Relaxed surfaces of CaBi2 (C2/m)

Miller indices refer to the conventional cell with roughly a = 11.8 Å, b = 4.3 Å, c = 8.2 Å, beta = 89.9°. A slab's termination, or an adsorbate's site, needn't be the most stable one. Unless it was free, the lattice is the bulk crystal's, which may come from another functional.

A (51-1) slab (24 Bi and 12 Ca atoms), relaxed in r2SCAN+rVV10 with the first 14 atoms held:
36
Lattice="9.4327 0 0 4.5061 11.1022 0 0 0 27.2862" pbc="T T F"
Bi 7.568 1.899 11.367
Bi 6.371 9.203 12.061
Ca 12.16 9.749 12.221
Bi 9.28 7.984 12.309
Bi 2.685 6.436 13.048
Ca 9.237 4.671 13.136
Bi 5.594 5.216 13.296
Bi 9.323 1.419 13.99
Bi 2.799 0.199 14.238
Ca 5.68 1.964 14.15
Bi 10.143 9.753 14.977
Ca 7.263 7.988 15.065
Bi 3.619 8.534 15.225
Bi 7.349 4.736 15.919
Bi 6.769 7.038 7.952
Bi 4.027 1.347 8.498
Ca 6.509 3.415 8.56
Bi 6.824 0.07 9
Bi 5.062 9.477 9.344
Ca 8.544 9.345 9.467
Bi 8.241 5.702 10.155
Bi 11.313 4.72 10.431
Ca 4.688 6.467 10.461
Ca 1.676 1.36 11.071
Bi 4.5 3.046 11.072
Bi 10.417 3.589 16.214
Ca 3.808 5.275 16.215
Ca 0.796 0.168 16.825
Bi 3.604 1.914 16.855
Bi 6.676 0.933 17.131
Ca 10.879 8.392 17.819
Bi 4.928 8.26 17.942
Bi 8.093 6.564 18.286
Ca 8.408 3.22 18.726
Bi 10.89 5.288 18.788
Bi 12.654 10.699 19.334

A (100) slab (12 Bi and 6 Ca atoms), relaxed in r2SCAN+rVV10 with the first 6 atoms held:
18
Lattice="4.3154 0 0 0 8.3877 0 0 0 29.5235" pbc="T T F"
Ca 2.158 1.99 13.09
Bi 0 7.391 13.226
Bi 2.158 5.23 14.053
Bi 0 3.148 15.47
Bi 2.158 0.987 16.297
Ca 0 6.388 16.433
Bi 2.158 6.805 6.819
Ca 0 0.734 7.799
Bi 0 5.418 8.468
Bi 2.158 2.975 9.384
Ca 2.158 6.558 10.748
Bi 0 1.171 10.833
Bi 2.158 7.206 18.69
Ca 0 1.819 18.776
Bi 0 5.403 20.14
Bi 2.158 2.959 21.055
Ca 2.158 7.643 21.725
Bi 0 1.572 22.705

A (201) slab (16 Bi and 8 Ca atoms), relaxed in r2SCAN+rVV10 with the first 14 atoms held:
24
Lattice="4.3154 0 0 2.1577 10.0658 0 0 0 33.6446" pbc="T T F"
Bi 2.158 6.859 12.185
Bi 4.315 9.377 12.16
Bi 4.315 1.568 12.669
Ca 2.158 4.13 14.212
Ca 2.158 9.021 14.783
Bi 2.158 1.517 16.325
Bi 4.315 3.774 16.835
Bi 2.158 6.292 16.81
Bi 4.315 8.549 17.319
Ca 4.315 1.045 18.862
Ca 4.315 5.936 19.433
Bi 2.158 8.498 20.975
Bi 2.158 0.689 21.485
Bi 4.315 3.207 21.459
Bi 2.153 5.358 7.364
Bi 4.311 3.301 7.611
Ca 4.312 6.604 9.625
Ca 2.151 2.794 10.216
Bi 4.309 4.554 11.973
Bi 2.164 5.512 21.672
Ca 4.322 7.271 23.428
Ca 2.161 3.462 24.02
Bi 2.162 6.764 26.033
Bi 4.32 4.708 26.281
